Relaxed surfaces of TeHgNa2 (Fm-3m)

Miller indices refer to the conventional cell with roughly a = 7.5 Å. A slab's termination, or an adsorbate's site, needn't be the most stable one. Unless it was free, the lattice is the bulk crystal's, which may come from another functional.

A (111) slab (8 Hg, 16 Na and 8 Te atoms), relaxed in r2SCAN+rVV10:
32
Lattice="5.3257 0 0 0 9.2244 0 0 0 32.2138" pbc="T T F"
Hg 0 3.081 7.209
Na 2.663 1.533 8.615
Na 0 6.163 8.624
Te 2.663 4.629 9.535
Te 0 9.221 9.52
Na 2.663 7.696 10.636
Na 0 3.076 10.657
Hg 2.663 1.539 11.806
Hg 0 6.155 11.801
Na 2.663 4.62 12.81
Na 0 9.222 12.804
Te 0 3.074 13.928
Te 2.663 7.695 13.926
Na 2.663 1.538 15.034
Na 0 6.152 15.031
Hg 0 0 16.111
Hg 2.663 4.612 16.103
Na 0 3.074 17.18
Na 2.663 7.685 17.183
Te 2.663 1.538 18.286
Te 0 6.142 18.288
Na 2.663 4.615 19.41
Na 0 9.216 19.404
Hg 0 3.074 20.408
Hg 2.663 7.682 20.413
Na 2.663 1.537 21.557
Na 0 6.14 21.577
Te 2.663 4.615 22.694
Te 0 9.207 22.679
Na 0 3.079 23.599
Na 2.663 7.673 23.59
Hg 2.663 1.531 25.004

A (111) slab (4 Hg, 8 Na and 4 Te atoms), relaxed in r2SCAN+rVV10 with the first 8 atoms held:
16
Lattice="5.3257 0 0 -2.6629 4.6122 0 0 0 31.1267" pbc="T T F"
Na 0 0 11.758
Te 0 3.075 12.846
Na 2.663 1.537 13.933
Hg 0 0 15.02
Na 0 3.075 16.107
Te 2.663 1.537 17.194
Na 0 0 18.281
Hg 0 3.075 19.368
Na 2.663 1.537 7.603
Te 0 0 8.441
Na 0 3.075 9.553
Hg 2.663 1.537 10.735
Na 2.663 1.537 20.465
Te 0 0 21.576
Na 0 3.075 22.563
Hg 2.663 1.537 23.959

A (331) slab (14 Hg, 28 Na and 14 Te atoms), relaxed in r2SCAN+rVV10:
56
Lattice="10.6515 0 0 2.6629 11.6072 0 0 0 26.9153" pbc="T T F"
Hg 5.319 3.806 7.284
Na 2.626 1.916 7.997
Na 8.017 1.918 7.998
Te 5.322 0.221 8.299
Te 10.647 0.197 8.312
Na 5.321 10.111 8.637
Na 10.649 10.114 8.643
Hg 2.675 7.93 8.756
Hg 7.974 7.949 8.788
Na 10.649 5.943 9.659
Na 5.321 5.965 9.651
Te 2.645 4.287 10.113
Te 7.998 4.292 10.112
Na 10.647 2.447 10.488
Na 5.323 2.457 10.496
Hg 2.659 0.675 10.951
Hg 7.984 0.678 10.953
Na 2.661 10.438 11.169
Na 7.987 10.448 11.172
Te 5.324 8.51 11.507
Te 10.656 8.506 11.501
Na 2.661 6.728 12.148
Na 7.991 6.733 12.155
Hg 5.324 4.876 12.738
Hg 10.651 4.865 12.735
Na 2.66 3.08 13.107
Na 7.99 3.084 13.107
Te 5.327 1.225 13.461
Te 10.65 1.219 13.455
Na 5.329 10.971 13.808
Na 10.65 10.966 13.808
Hg 2.665 9.175 14.177
Hg 7.989 9.186 14.18
Na 5.328 7.323 14.767
Na 10.649 7.318 14.761
Te 2.665 5.541 15.409
Te 7.984 5.545 15.414
Na 5.328 3.613 15.746
Na 10.653 3.603 15.743
Hg 2.666 1.769 15.965
Hg 7.993 1.766 15.963
Na 2.666 11.594 16.42
Na 7.993 11.604 16.427
Te 5.344 9.764 16.802
Te 10.642 9.759 16.804
Na 2.668 8.086 17.264
Na 7.991 8.107 17.256
Hg 10.666 6.102 18.127
Hg 5.314 6.121 18.159
Na 2.667 3.939 18.279
Na 7.991 3.937 18.273
Te 5.33 2.246 18.603
Te 10.655 2.223 18.616
Na 2.7 0.527 18.918
Na 7.96 0.526 18.917
Hg 2.669 10.245 19.631

A (110) slab (6 Hg, 12 Na and 6 Te atoms), relaxed in r2SCAN+rVV10:
24
Lattice="5.3257 0 0 0 7.5317 0 0 0 28.1343" pbc="T T F"
Hg 0 3.766 7.154
Te 0 0 7.545
Na 2.663 1.718 7.467
Na 2.663 5.814 7.467
Te 2.663 3.766 9.935
Na 0 1.881 10.07
Na 0 5.65 10.07
Hg 2.663 0 10.157
Na 2.663 1.892 12.704
Hg 0 3.766 12.728
Na 2.663 5.639 12.704
Te 0 0 12.807
Te 2.663 3.766 15.327
Hg 2.663 0 15.407
Na 0 1.874 15.43
Na 0 5.658 15.43
Hg 0 3.766 17.977
Na 2.663 1.885 18.064
Na 2.663 5.647 18.064
Te 0 0 18.199
Te 2.663 3.766 20.589
Na 0 2.048 20.667
Na 0 5.484 20.667
Hg 2.663 0 20.98

A (210) slab (7 Hg, 14 Na and 7 Te atoms), relaxed in r2SCAN+rVV10:
28
Lattice="7.5317 0 0 -3.7659 8.4207 0 0 0 26.609" pbc="T T F"
Hg -2.338 6.295 6.842
Na 2.363 6.899 7.59
Hg -0.373 8.39 8.434
Te 0.133 4.991 8.477
Na 1.798 2.515 9.212
Na 5.764 2.497 9.173
Te 3.747 8.399 9.95
Na -1.882 5.94 10.711
Na 1.902 5.904 10.882
Te 3.809 3.35 11.484
Hg 0.004 3.408 11.715
Na 1.876 0.866 12.439
Na 5.653 0.851 12.454
Te 0 6.737 13.305
Hg 3.766 6.737 13.305
Na 1.89 4.186 14.17
Na 5.645 4.202 14.155
Hg 3.762 1.645 14.894
Te -0.043 1.702 15.125
Na -1.902 7.569 15.727
Na 1.882 7.533 15.898
Te 3.785 5.074 16.659
Na 1.968 2.538 17.397
Na 5.534 2.555 17.436
Te 3.633 0.062 18.132
Hg 0.373 5.083 18.175
Na -2.363 6.574 19.019
Hg 2.338 7.178 19.767
